Relaxed crystal structures

Mo3Os (Pm-3n), relaxed in OFR2:
{"group": "Pm-3n", "cell": {"a": 4.95}, "sites": [["Mo", "6c", 0.25, 0, 0.5], ["Os", "2a", 0, 0, 0]]}
